Relaxed structures from a DFT study of B on C's site at the C core of the basal 90° Shockley partial in SiC (P63mc)

They can include metastable forms and reference structures, such as a clean host or a free molecule. Learned potentials proposed many of the starting structures, and made any amorphous part.

The defect in the dipole's cell (BC447Si448, charge +1), relaxed in r2SCAN:
896
Lattice="19.5527 -20.1928 -1.5565 17.7566 20.1928 1.5522 0 0 12.3107" pbc="T T T"
C 8.879 -5.486 -0.054
Si 8.881 -2.542 -0.098
C 17.577 -17.964 -0.015
Si 19.366 -17.341 -0.011
C 19.454 -15.449 -0.011
Si 15.938 -14.792 -0.011
Si 21.242 -14.825 -0.012
C 15.969 -12.901 -0.011
C 21.283 -12.923 -0.013
Si 14.205 -12.27 -0.011
Si 19.511 -12.287 -0.012
Si 24.853 -12.315 -0.02
C 14.202 -10.394 -0.012
C 19.52 -10.395 -0.011
C 24.866 -10.404 -0.014
Si 12.428 -9.782 -0.013
Si 17.742 -9.763 -0.01
Si 23.084 -9.759 -0.012
Si 28.432 -9.766 -0.015
C 12.408 -7.903 -0.018
C 17.72 -7.87 -0.01
C 23.076 -7.848 -0.009
C 28.44 -7.837 -0.008
Si 8.879 -7.352 -0.032
Si 14.171 -7.274 -0.012
Si 19.491 -7.241 -0.009
Si 24.858 -7.201 -0.008
Si 30.232 -7.209 -0.016
C 14.126 -5.393 -0.01
C 19.437 -5.35 -0.007
C 24.829 -5.289 -0.003
C 30.257 -5.291 -0.02
Si 10.633 -4.866 -0.017
Si 5.393 -4.819 -0.016
Si 15.877 -4.743 -0.006
Si 21.204 -4.707 -0.008
Si 32.076 -4.691 -0.011
Si 26.618 -4.62 0.031
C 10.62 -2.976 -0.01
C 5.476 -2.932 -0.014
C 15.776 -2.853 0
C 21.089 -2.812 -0.011
C 32.159 -2.784 -0.017
Si 3.771 -2.243 0.011
Si 13.998 -2.241 0.005
Si 19.272 -2.197 -0.005
Si 24.644 -2.117 0.012
Si 30.371 -2.108 -0.029
C 13.82 -0.356 0.034
C 19.065 -0.312 -0.003
C 36.005 -0.304 -0.006
C 26.564 -2.686 0.092
C 4.049 -0.352 0.066
Si 5.926 0.234 0.111
Si 12.043 0.247 0.074
Si 27.171 0.539 0.371
Si 9.418 0.182 1.254
C 8.029 -3.061 1.42
Si 25.082 0.535 1.404
C 8.973 2.087 1.431
C 20.228 -17.981 1.531
Si 22.035 -17.363 1.533
C 22.119 -15.469 1.528
C 16.805 -15.43 1.527
Si 23.918 -14.854 1.521
Si 18.583 -14.807 1.526
C 13.326 -12.877 1.529
C 18.622 -12.911 1.527
C 23.954 -12.944 1.521
Si 16.856 -12.278 1.527
Si 22.178 -12.297 1.525
C 11.548 -10.402 1.527
C 16.858 -10.394 1.527
C 22.191 -10.397 1.527
C 27.539 -10.415 1.524
Si 9.772 -9.804 1.525
Si 15.084 -9.771 1.527
Si 20.408 -9.762 1.528
Si 25.76 -9.759 1.526
C 9.762 -7.933 1.514
C 15.061 -7.886 1.526
C 20.391 -7.863 1.53
C 25.761 -7.837 1.53
Si 11.525 -7.314 1.524
Si 16.825 -7.254 1.529
Si 22.168 -7.227 1.53
Si 27.547 -7.191 1.535
C 6.239 -5.466 1.521
C 11.5 -5.438 1.525
C 16.772 -5.368 1.532
C 22.119 -5.332 1.532
C 27.555 -5.271 1.547
Si 8.006 -4.915 1.486
Si 13.244 -4.777 1.53
Si 18.529 -4.725 1.532
Si 23.893 -4.678 1.534
Si 29.382 -4.658 1.533
C 2.877 -2.875 1.542
C 13.163 -2.887 1.539
C 18.416 -2.832 1.534
C 23.778 -2.783 1.536
C 29.452 -2.76 1.533
Si 6.334 -2.362 1.542
Si 11.403 -2.288 1.547
Si 16.618 -2.214 1.542
Si 21.943 -2.176 1.533
Si 33.111 -2.173 1.527
C 1.338 -0.319 1.548
C 21.699 -0.293 1.531
C 33.355 -0.28 1.5
Si 19.903 0.329 1.541
Si 35.155 0.337 1.523
Si 29.924 0.396 1.524
C 3.352 2.189 1.548
C 19.731 2.221 1.542
Si 5.179 2.79 1.543
Si 10.768 2.756 1.521
Si 16.168 2.826 1.548
Si 21.475 2.866 1.54
Si 31.857 2.897 1.544
C 5.25 4.688 1.534
C 10.692 4.653 1.534
C 16.075 4.715 1.543
C 21.4 4.75 1.546
C 31.92 4.784 1.543
Si 7.057 5.298 1.511
Si 12.476 5.316 1.541
Si 17.845 5.357 1.543
Si 28.427 5.462 1.549
C 7.079 7.22 1.527
C 12.445 7.224 1.542
C 17.8 7.251 1.544
C 23.12 7.285 1.548
C 28.426 7.328 1.544
Si 10.656 7.85 1.539
Si 16.015 7.871 1.544
Si 21.342 7.887 1.545
Si 26.651 7.919 1.549
C 10.657 9.767 1.542
C 16.006 9.764 1.545
C 21.327 9.765 1.543
C 26.643 9.784 1.54
Si 14.228 10.401 1.544
Si 19.555 10.394 1.544
Si 24.866 10.384 1.541
C 14.248 12.307 1.547
C 19.567 12.285 1.545
C 24.863 12.257 1.537
Si 16.035 12.928 1.547
Si 21.339 12.894 1.543
C 16.089 14.822 1.549
C 21.379 14.777 1.544
Si 17.882 15.447 1.549
Si 27.66 -2.093 1.608
C 11.179 -0.414 1.59
C 16.41 -0.328 1.561
Si 3.143 0.299 1.564
Si 14.598 0.292 1.588
C 14.397 2.182 1.554
C 30.083 2.291 1.559
C 24.914 2.388 1.552
Si 26.664 2.993 1.602
C 26.667 4.85 1.574
Si 23.15 5.405 1.552
C 17.996 17.344 1.555
Si 16.247 17.994 1.552
C 28.155 -0.239 1.738
C 6.739 -0.534 1.756
C 8.265 -0.547 2.493
Si 8.799 -2.365 2.939
C 8.874 -5.485 3.033
Si 24.685 -2.121 3.045
C 24.415 -0.237 3.001
C 30.817 -0.248 3.015
Si 22.561 0.36 3.049
Si 7.937 2.719 2.986
C 7.956 4.636 3.03
C 17.572 -17.963 3.065
Si 19.363 -17.34 3.067
C 19.452 -15.448 3.066
Si 15.949 -14.779 3.067
Si 21.24 -14.823 3.065
C 15.976 -12.893 3.067
C 21.282 -12.922 3.065
Si 14.208 -12.272 3.069
Si 19.51 -12.287 3.066
Si 24.855 -12.315 3.059
C 14.205 -10.397 3.067
C 19.519 -10.396 3.067
C 24.866 -10.404 3.064
Si 12.431 -9.788 3.064
Si 17.741 -9.765 3.067
Si 23.084 -9.759 3.066
Si 28.431 -9.765 3.066
C 12.413 -7.914 3.058
C 17.718 -7.872 3.068
C 23.076 -7.848 3.068
C 28.44 -7.836 3.075
Si 8.879 -7.348 3.054
Si 14.173 -7.278 3.064
Si 19.489 -7.242 3.069
Si 24.858 -7.203 3.069
Si 30.232 -7.209 3.076
C 14.13 -5.399 3.064
C 19.435 -5.352 3.071
C 24.832 -5.292 3.07
C 30.259 -5.292 3.084
Si 5.392 -4.826 3.072
Si 10.612 -4.828 3.057
Si 15.875 -4.743 3.071
Si 21.201 -4.709 3.071
Si 32.083 -4.698 3.074
Si 26.621 -4.623 3.076
C 5.476 -2.947 3.081
C 10.566 -2.932 3.06
C 15.772 -2.85 3.076
C 21.083 -2.817 3.071
C 32.178 -2.803 3.078
C 26.572 -2.69 3.079
Si 3.765 -2.251 3.083
Si 13.985 -2.242 3.086
Si 19.269 -2.199 3.074
Si 30.409 -2.112 3.07
C 3.964 -0.354 3.106
C 13.714 -0.361 3.139
C 19.056 -0.315 3.073
C 35.994 -0.302 3.073
Si 5.755 0.237 3.142
Si 0.494 0.321 3.09
Si 17.262 0.313 3.087
Si 32.559 0.362 3.052
C 6.067 2.125 3.066
C 11.673 2.121 3.09
C 17.08 2.206 3.083
C 22.359 2.247 3.081
C 32.709 2.257 3.076
C 27.528 2.379 3.149
Si 13.467 2.787 3.092
Si 18.835 2.845 3.08
Si 24.075 2.93 3.102
Si 34.483 2.873 3.076
Si 29.277 3.002 3.093
C 13.383 4.682 3.082
C 18.746 4.731 3.081
C 24.034 4.803 3.101
C 29.301 4.855 3.083
Si 9.761 5.277 3.067
Si 15.164 5.337 3.083
Si 20.505 5.374 3.083
Si 25.785 5.447 3.108
Si 31.07 5.44 3.082
C 9.759 7.203 3.076
C 15.124 7.239 3.082
C 20.465 7.263 3.083
C 25.771 7.315 3.092
Si 7.978 7.858 3.071
Si 13.335 7.86 3.083
Si 18.685 7.878 3.082
Si 23.994 7.904 3.087
Si 29.311 7.924 3.083
C 13.331 9.765 3.084
C 18.671 9.765 3.083
C 23.982 9.772 3.081
Si 11.552 10.416 3.082
Si 16.896 10.398 3.083
Si 22.207 10.386 3.082
C 11.565 12.34 3.086
C 16.914 12.296 3.085
C 22.209 12.267 3.082
Si 13.362 12.949 3.085
Si 18.693 12.915 3.085
Si 23.979 12.857 3.078
C 13.407 14.849 3.085
C 18.745 14.805 3.087
Si 20.526 15.423 3.086
Si 15.215 15.466 3.087
C 15.321 17.364 3.088
Si 18.899 17.977 3.094
Si 11.842 0.226 3.189
Si 27.875 0.566 3.443
Si 8.326 0.213 4.303
C 8.044 -3.013 4.511
Si 29.968 0.542 4.473
C 8.795 2.075 4.508
C 20.227 -17.979 4.605
Si 22.032 -17.36 4.608
C 22.119 -15.467 4.603
C 16.803 -15.432 4.606
Si 23.918 -14.853 4.597
Si 18.582 -14.809 4.607
C 13.323 -12.884 4.607
C 18.622 -12.912 4.606
C 23.954 -12.943 4.598
Si 16.856 -12.279 4.607
Si 22.178 -12.297 4.603
C 11.55 -10.403 4.604
C 16.858 -10.394 4.607
C 22.191 -10.397 4.605
C 27.538 -10.417 4.602
Si 9.773 -9.808 4.602
Si 15.084 -9.77 4.606
Si 20.409 -9.762 4.606
Si 25.76 -9.759 4.604
C 9.764 -7.943 4.59
C 15.059 -7.885 4.605
C 20.392 -7.861 4.607
C 25.76 -7.835 4.609
Si 11.526 -7.319 4.593
Si 16.824 -7.254 4.607
Si 22.17 -7.225 4.608
Si 27.542 -7.182 4.614
C 6.249 -5.468 4.6
C 11.503 -5.452 4.585
C 16.77 -5.368 4.609
C 22.126 -5.327 4.609
C 27.533 -5.247 4.626
Si 8.009 -4.875 4.568
Si 13.248 -4.794 4.605
Si 18.528 -4.726 4.61
Si 23.904 -4.671 4.607
Si 29.336 -4.607 4.61
C 2.874 -2.87 4.62
C 13.18 -2.913 4.612
C 18.414 -2.833 4.613
C 23.812 -2.768 4.599
C 29.335 -2.632 4.606
Si 11.416 -2.362 4.63
Si 6.36 -2.304 4.612
Si 16.617 -2.215 4.617
Si 21.955 -2.173 4.603
Si 33.121 -2.174 4.609
C 1.347 -0.319 4.636
C 16.416 -0.329 4.623
C 21.701 -0.293 4.579
C 33.356 -0.282 4.606
Si 14.611 0.291 4.639
Si 19.904 0.328 4.601
Si 35.152 0.338 4.615
Si 25.122 0.387 4.6
C 3.363 2.186 4.631
C 14.408 2.182 4.623
C 19.728 2.221 4.616
C 24.961 2.286 4.633
C 30.141 2.393 4.622
Si 10.69 2.686 4.6
Si 5.196 2.781 4.625
Si 16.173 2.827 4.621
Si 21.469 2.866 4.617
Si 31.891 2.939 4.617
C 10.658 4.616 4.612
C 5.255 4.683 4.615
C 16.078 4.715 4.62
C 21.398 4.752 4.622
C 26.664 4.837 4.65
C 31.94 4.812 4.619
Si 7.062 5.292 4.592
Si 12.457 5.296 4.617
Si 17.847 5.358 4.62
Si 23.144 5.417 4.628
Si 28.427 5.451 4.632
C 7.081 7.216 4.607
C 12.437 7.214 4.619
C 17.801 7.252 4.621
C 23.116 7.292 4.625
C 28.427 7.321 4.624
Si 10.654 7.852 4.616
Si 16.016 7.871 4.621
Si 21.34 7.889 4.623
Si 26.652 7.916 4.628
C 10.657 9.768 4.62
C 16.006 9.765 4.622
C 21.325 9.766 4.621
C 26.643 9.779 4.618
Si 14.228 10.403 4.621
Si 19.554 10.394 4.622
Si 24.866 10.382 4.62
C 14.247 12.31 4.623
C 19.565 12.284 4.623
C 24.863 12.253 4.615
Si 16.035 12.929 4.624
Si 21.338 12.892 4.622
C 16.088 14.823 4.625
C 21.377 14.774 4.623
Si 17.881 15.449 4.626
C 17.994 17.347 4.631
Si 16.243 17.994 4.628
Si 27.38 -2.065 4.674
C 6.58 -0.409 4.683
Si 3.162 0.296 4.66
Si 26.671 2.975 4.676
C 11.03 -0.533 4.828
C 26.896 -0.233 4.8
C 9.489 -0.556 5.501
Si 8.968 -2.386 5.976
C 17.577 -17.964 6.141
Si 19.366 -17.342 6.145
C 19.454 -15.449 6.145
Si 15.938 -14.792 6.144
Si 21.242 -14.825 6.144
C 15.969 -12.901 6.144
C 21.283 -12.923 6.143
Si 14.206 -12.271 6.145
Si 19.511 -12.288 6.144
Si 24.854 -12.317 6.138
C 14.203 -10.395 6.144
C 19.52 -10.396 6.145
C 24.866 -10.406 6.142
Si 12.429 -9.785 6.144
Si 17.742 -9.764 6.145
Si 23.084 -9.76 6.144
Si 28.432 -9.766 6.141
C 12.408 -7.908 6.14
C 17.719 -7.87 6.146
C 23.076 -7.849 6.146
C 28.44 -7.837 6.148
Si 8.879 -7.354 6.125
Si 14.17 -7.278 6.145
Si 19.49 -7.241 6.146
Si 24.858 -7.202 6.148
Si 30.232 -7.209 6.139
C 8.885 -5.503 6.099
C 14.127 -5.399 6.148
C 19.436 -5.351 6.148
C 30.257 -5.291 6.135
Si 10.64 -4.884 6.139
Si 5.393 -4.822 6.133
Si 15.875 -4.745 6.15
Si 21.203 -4.707 6.147
Si 32.076 -4.691 6.144
C 10.647 -3.052 6.148
C 5.469 -2.939 6.13
C 21.089 -2.812 6.144
C 32.159 -2.784 6.139
Si 19.272 -2.197 6.149
Si 30.371 -2.108 6.127
C 24.238 -0.262 6.104
C 36.003 -0.304 6.147
C 30.639 -0.215 6.079
Si 22.496 0.35 6.13
Si 32.492 0.372 6.124
C 11.698 2.122 6.139
Si 7.949 2.72 6.091
C 7.96 4.637 6.129
Si 9.762 5.28 6.146
Si 7.979 7.856 6.15
C 24.829 -5.289 6.153
Si 26.618 -4.621 6.187
C 15.775 -2.854 6.156
C 26.564 -2.686 6.247
Si 3.77 -2.243 6.161
Si 13.993 -2.25 6.157
Si 24.644 -2.117 6.168
C 4.031 -0.35 6.215
C 13.794 -0.362 6.179
C 19.068 -0.312 6.15
Si 12.001 0.232 6.216
Si 0.487 0.322 6.163
Si 17.26 0.313 6.161
C 6.094 2.134 6.179
C 17.078 2.205 6.161
C 22.35 2.246 6.152
C 32.697 2.258 6.155
C 27.516 2.356 6.228
Si 13.478 2.798 6.151
Si 18.835 2.842 6.158
Si 24.069 2.935 6.155
Si 29.269 2.95 6.176
Si 34.479 2.869 6.157
C 13.388 4.689 6.156
C 18.746 4.73 6.16
C 24.031 4.805 6.16
C 29.294 4.824 6.169
Si 15.167 5.34 6.157
Si 20.506 5.373 6.161
Si 25.785 5.445 6.182
Si 31.064 5.429 6.16
C 9.76 7.205 6.153
C 15.126 7.24 6.159
C 20.465 7.262 6.162
C 25.771 7.313 6.169
Si 13.336 7.859 6.156
Si 18.685 7.878 6.161
Si 23.994 7.903 6.164
Si 29.312 7.924 6.161
C 13.333 9.763 6.159
C 18.67 9.764 6.161
C 23.982 9.77 6.159
Si 11.554 10.411 6.16
Si 16.896 10.398 6.161
Si 22.208 10.387 6.16
C 11.571 12.328 6.164
C 16.913 12.296 6.163
C 22.212 12.267 6.159
Si 13.365 12.946 6.165
Si 18.692 12.916 6.162
Si 23.984 12.859 6.155
C 13.412 14.846 6.168
C 18.743 14.806 6.164
Si 20.525 15.425 6.164
Si 15.217 15.465 6.166
C 15.328 17.363 6.168
Si 18.897 17.978 6.173
Si 5.895 0.239 6.258
Si 27.171 0.539 6.526
Si 9.413 0.211 7.324
C 8.054 -3.029 7.52
Si 8.017 -4.878 7.613
Si 25.082 0.535 7.56
C 8.981 2.091 7.567
C 20.229 -17.982 7.687
C 22.119 -15.47 7.684
C 16.805 -15.43 7.682
Si 23.919 -14.857 7.678
Si 18.583 -14.807 7.682
C 13.326 -12.877 7.684
C 18.622 -12.911 7.682
C 23.954 -12.947 7.678
Si 16.856 -12.279 7.682
Si 22.178 -12.298 7.681
C 11.548 -10.402 7.684
C 16.858 -10.394 7.683
C 22.191 -10.398 7.683
C 27.54 -10.417 7.68
Si 9.771 -9.803 7.682
Si 15.084 -9.771 7.684
Si 20.408 -9.763 7.684
Si 25.76 -9.76 7.681
C 9.761 -7.934 7.672
C 15.06 -7.886 7.684
C 20.391 -7.863 7.685
C 25.761 -7.838 7.686
Si 11.526 -7.317 7.685
Si 16.824 -7.254 7.685
Si 22.168 -7.228 7.685
Si 27.547 -7.192 7.691
C 6.247 -5.458 7.671
C 11.503 -5.452 7.691
C 16.771 -5.368 7.688
C 22.119 -5.333 7.687
C 27.555 -5.271 7.703
Si 13.241 -4.779 7.686
Si 18.529 -4.725 7.687
Si 23.893 -4.678 7.689
Si 29.382 -4.658 7.688
C 2.874 -2.877 7.693
C 13.165 -2.888 7.697
C 18.417 -2.832 7.689
C 23.778 -2.783 7.691
C 29.452 -2.76 7.689
Si 6.343 -2.371 7.665
Si 11.397 -2.301 7.676
Si 16.619 -2.214 7.694
Si 21.943 -2.176 7.688
Si 33.111 -2.173 7.682
C 11.158 -0.415 7.74
C 1.329 -0.32 7.701
C 16.414 -0.328 7.705
C 21.699 -0.293 7.686
C 33.356 -0.28 7.656
Si 3.128 0.299 7.712
Si 14.607 0.291 7.723
Si 19.903 0.329 7.695
Si 35.155 0.337 7.678
Si 29.924 0.396 7.68
C 3.35 2.189 7.704
C 14.397 2.182 7.7
C 19.731 2.221 7.697
C 30.083 2.291 7.714
C 24.913 2.388 7.707
Si 5.178 2.792 7.694
Si 10.768 2.762 7.668
Si 16.168 2.826 7.698
Si 21.475 2.866 7.695
Si 31.857 2.896 7.699
C 5.25 4.689 7.692
C 10.695 4.658 7.687
C 16.075 4.715 7.697
C 21.4 4.75 7.701
C 31.921 4.783 7.699
C 26.667 4.85 7.73
Si 7.059 5.291 7.67
Si 12.477 5.318 7.695
Si 17.845 5.357 7.698
Si 23.15 5.404 7.707
Si 28.427 5.462 7.704
C 7.081 7.214 7.688
C 12.446 7.225 7.697
C 17.801 7.251 7.699
C 23.12 7.284 7.704
C 28.427 7.328 7.699
Si 10.656 7.85 7.695
Si 16.015 7.871 7.699
Si 21.343 7.886 7.701
Si 26.652 7.918 7.705
C 10.657 9.767 7.699
C 16.006 9.764 7.7
C 21.327 9.765 7.699
C 26.643 9.781 7.697
Si 14.228 10.401 7.7
Si 19.555 10.394 7.699
Si 24.866 10.382 7.697
C 14.247 12.307 7.703
C 19.566 12.284 7.7
C 24.863 12.251 7.693
Si 16.035 12.928 7.702
Si 21.339 12.893 7.698
C 16.088 14.822 7.704
C 21.378 14.775 7.698
Si 17.881 15.447 7.704
C 17.994 17.344 7.709
Si 16.246 17.994 7.706
Si 27.66 -2.093 7.763
Si 26.664 2.993 7.758
C 6.686 -0.533 7.862
C 28.155 -0.239 7.894
C 8.187 -0.518 8.509
Si 8.793 -2.335 9.047
Si 7.952 2.677 9.123
C 17.572 -17.964 9.22
Si 19.363 -17.341 9.223
C 19.451 -15.448 9.222
Si 15.948 -14.779 9.222
Si 21.239 -14.824 9.221
C 15.976 -12.893 9.223
C 21.281 -12.923 9.22
Si 14.208 -12.272 9.224
Si 19.51 -12.288 9.222
Si 24.856 -12.319 9.214
C 14.204 -10.396 9.224
C 19.519 -10.396 9.223
C 24.868 -10.407 9.22
Si 12.431 -9.786 9.223
Si 17.741 -9.765 9.223
Si 23.085 -9.76 9.222
Si 28.432 -9.765 9.221
C 12.414 -7.912 9.221
C 17.719 -7.872 9.224
C 23.076 -7.849 9.224
C 28.44 -7.836 9.23
Si 8.877 -7.335 9.204
Si 14.173 -7.275 9.222
Si 19.49 -7.242 9.224
Si 24.859 -7.203 9.224
Si 30.232 -7.209 9.232
C 8.87 -5.463 9.181
C 14.129 -5.394 9.223
C 19.435 -5.352 9.226
C 24.832 -5.293 9.225
C 30.259 -5.292 9.24
Si 5.393 -4.825 9.216
Si 10.61 -4.811 9.205
Si 15.876 -4.742 9.227
Si 21.201 -4.709 9.226
Si 32.083 -4.698 9.23
Si 26.621 -4.623 9.232
C 5.478 -2.949 9.221
C 10.558 -2.907 9.21
C 15.774 -2.849 9.233
C 21.083 -2.817 9.226
C 32.178 -2.803 9.234
C 26.572 -2.69 9.234
Si 3.762 -2.256 9.23
Si 13.991 -2.237 9.235
Si 19.27 -2.199 9.229
Si 24.685 -2.121 9.2
Si 30.409 -2.112 9.226
C 19.056 -0.315 9.227
C 35.994 -0.303 9.23
C 24.414 -0.237 9.157
C 30.817 -0.248 9.17
Si 0.493 0.32 9.247
Si 17.262 0.314 9.238
Si 22.56 0.36 9.205
Si 32.56 0.362 9.207
C 6.07 2.112 9.217
C 11.687 2.125 9.233
C 17.079 2.206 9.236
C 22.359 2.247 9.237
C 32.709 2.257 9.232
Si 2.483 2.828 9.246
Si 13.476 2.793 9.241
Si 18.834 2.845 9.234
Si 34.483 2.872 9.231
Si 29.277 3.002 9.249
C 7.966 4.607 9.196
C 13.387 4.685 9.235
C 18.746 4.731 9.236
C 29.301 4.855 9.239
Si 9.768 5.269 9.223
Si 15.167 5.339 9.238
Si 20.505 5.374 9.238
Si 31.07 5.44 9.238
C 9.76 7.197 9.233
C 15.125 7.24 9.238
C 20.465 7.263 9.239
C 25.771 7.315 9.248
Si 7.98 7.854 9.228
Si 13.336 7.86 9.238
Si 18.685 7.878 9.238
Si 23.994 7.904 9.243
Si 29.311 7.924 9.239
C 13.331 9.765 9.239
C 18.671 9.765 9.238
C 23.982 9.772 9.237
Si 11.552 10.416 9.238
Si 16.896 10.398 9.238
Si 22.208 10.388 9.237
C 11.566 12.339 9.241
C 16.914 12.296 9.24
C 22.212 12.269 9.236
Si 13.362 12.949 9.24
Si 18.693 12.915 9.24
Si 23.983 12.865 9.229
C 13.407 14.849 9.241
C 18.744 14.805 9.242
Si 20.526 15.422 9.238
Si 15.215 15.466 9.243
C 15.322 17.365 9.244
Si 18.896 17.977 9.247
C 3.939 -0.359 9.255
C 13.751 -0.354 9.268
Si 5.714 0.228 9.267
Si 11.914 0.236 9.292
C 27.528 2.38 9.304
Si 24.074 2.93 9.257
C 24.033 4.803 9.257
Si 25.785 5.447 9.264
Si 27.875 0.566 9.599
Si 8.234 0.139 10.274
Si 29.968 0.542 10.628
C 9.762 -7.932 10.743
Si 11.524 -7.308 10.75
C 11.497 -5.427 10.744
Si 8.007 -4.873 10.714
C 8.038 -2.967 10.663
C 21.699 -0.293 10.735
C 8.83 2.023 10.698
Si 7.066 5.278 10.749
C 20.228 -17.98 10.761
Si 22.034 -17.361 10.764
C 22.119 -15.468 10.758
C 16.803 -15.432 10.761
Si 23.918 -14.855 10.752
Si 18.582 -14.808 10.762
C 13.322 -12.883 10.763
C 18.622 -12.912 10.761
C 23.954 -12.945 10.752
Si 16.856 -12.278 10.762
Si 22.178 -12.298 10.758
C 11.548 -10.401 10.761
C 16.858 -10.394 10.763
C 22.191 -10.398 10.76
C 27.539 -10.418 10.756
Si 9.772 -9.802 10.756
Si 15.084 -9.769 10.761
Si 20.409 -9.762 10.761
Si 25.76 -9.759 10.759
C 15.06 -7.883 10.761
C 20.393 -7.861 10.763
C 25.76 -7.835 10.764
Si 16.825 -7.253 10.763
Si 22.171 -7.225 10.763
Si 27.543 -7.182 10.769
C 6.249 -5.455 10.754
C 16.771 -5.367 10.765
C 22.126 -5.327 10.764
C 27.533 -5.247 10.781
Si 13.246 -4.779 10.76
Si 18.529 -4.725 10.765
Si 23.904 -4.671 10.762
Si 29.336 -4.607 10.765
C 2.88 -2.87 10.776
C 13.169 -2.892 10.769
C 18.415 -2.833 10.768
C 23.812 -2.768 10.755
C 29.335 -2.632 10.761
Si 6.329 -2.306 10.757
Si 11.411 -2.312 10.759
Si 16.62 -2.214 10.772
Si 21.954 -2.173 10.758
Si 33.122 -2.174 10.764
Si 27.38 -2.065 10.829
C 6.547 -0.423 10.808
C 1.35 -0.32 10.795
C 16.422 -0.328 10.778
C 33.356 -0.282 10.762
Si 3.164 0.294 10.819
Si 14.622 0.294 10.791
Si 19.901 0.328 10.757
Si 35.153 0.338 10.772
Si 25.122 0.387 10.756
C 3.367 2.182 10.787
C 14.41 2.185 10.778
C 19.726 2.221 10.772
C 24.961 2.286 10.789
C 30.141 2.393 10.777
Si 10.725 2.679 10.759
Si 5.201 2.772 10.781
Si 16.175 2.828 10.776
Si 21.468 2.866 10.773
Si 31.89 2.939 10.773
Si 26.671 2.975 10.832
C 10.665 4.607 10.768
C 5.258 4.675 10.771
C 16.079 4.716 10.775
C 21.397 4.752 10.777
C 26.664 4.837 10.805
C 31.94 4.813 10.774
Si 12.464 5.296 10.773
Si 17.848 5.358 10.776
Si 23.144 5.417 10.783
Si 28.427 5.451 10.787
C 7.083 7.207 10.762
C 12.438 7.212 10.774
C 17.802 7.252 10.777
C 23.116 7.293 10.781
C 28.426 7.322 10.78
Si 10.654 7.849 10.771
Si 16.017 7.872 10.776
Si 21.34 7.89 10.778
Si 26.652 7.918 10.784
C 10.657 9.766 10.775
C 16.006 9.765 10.777
C 21.326 9.768 10.777
C 26.643 9.781 10.774
Si 14.228 10.403 10.777
Si 19.554 10.395 10.777
Si 24.867 10.386 10.774
C 14.247 12.31 10.779
C 19.566 12.285 10.778
C 24.864 12.26 10.77
Si 16.035 12.929 10.779
Si 21.338 12.894 10.775
C 16.089 14.823 10.781
C 21.378 14.775 10.777
Si 17.882 15.449 10.781
C 17.995 17.347 10.787
Si 16.244 17.994 10.785
C 11.173 -0.451 10.905
C 26.896 -0.233 10.955
B 9.693 -0.329 11.404
C 30.639 -0.215 12.235
C 24.237 -0.262 12.259
Si 0.49 0.322 12.321
Si 17.256 0.313 12.322
Si 22.495 0.35 12.285
Si 32.492 0.372 12.28
C 6.102 2.124 12.337
C 11.715 2.127 12.307
C 17.077 2.205 12.318
C 22.35 2.246 12.307
C 32.697 2.259 12.31
Si 7.954 2.694 12.265
Si 13.489 2.803 12.313
Si 18.834 2.842 12.314
Si 24.069 2.935 12.31
Si 29.269 2.95 12.331
Si 34.478 2.87 12.313
C 7.965 4.622 12.284
C 13.392 4.691 12.313
C 18.746 4.73 12.315
C 24.031 4.805 12.315
C 29.294 4.824 12.325
Si 9.765 5.273 12.302
Si 15.17 5.342 12.313
Si 20.506 5.373 12.317
Si 25.784 5.445 12.337
Si 31.063 5.429 12.315
C 9.761 7.2 12.308
C 15.127 7.241 12.314
C 20.465 7.262 12.317
C 25.77 7.314 12.324
Si 7.979 7.855 12.303
Si 13.337 7.858 12.312
Si 18.685 7.878 12.316
Si 23.994 7.904 12.32
Si 29.31 7.925 12.316
C 13.333 9.762 12.314
C 18.67 9.765 12.316
C 23.983 9.773 12.314
Si 11.554 10.411 12.315
Si 16.896 10.398 12.316
Si 22.209 10.389 12.315
C 11.571 12.328 12.319
C 16.914 12.297 12.318
C 22.213 12.272 12.314
Si 13.365 12.946 12.32
Si 18.693 12.916 12.317
Si 23.985 12.864 12.309
C 13.413 14.846 12.323
C 18.745 14.807 12.319
Si 20.527 15.425 12.319
Si 15.218 15.465 12.321
C 15.328 17.363 12.324
Si 18.9 17.977 12.329
C 27.516 2.356 12.383
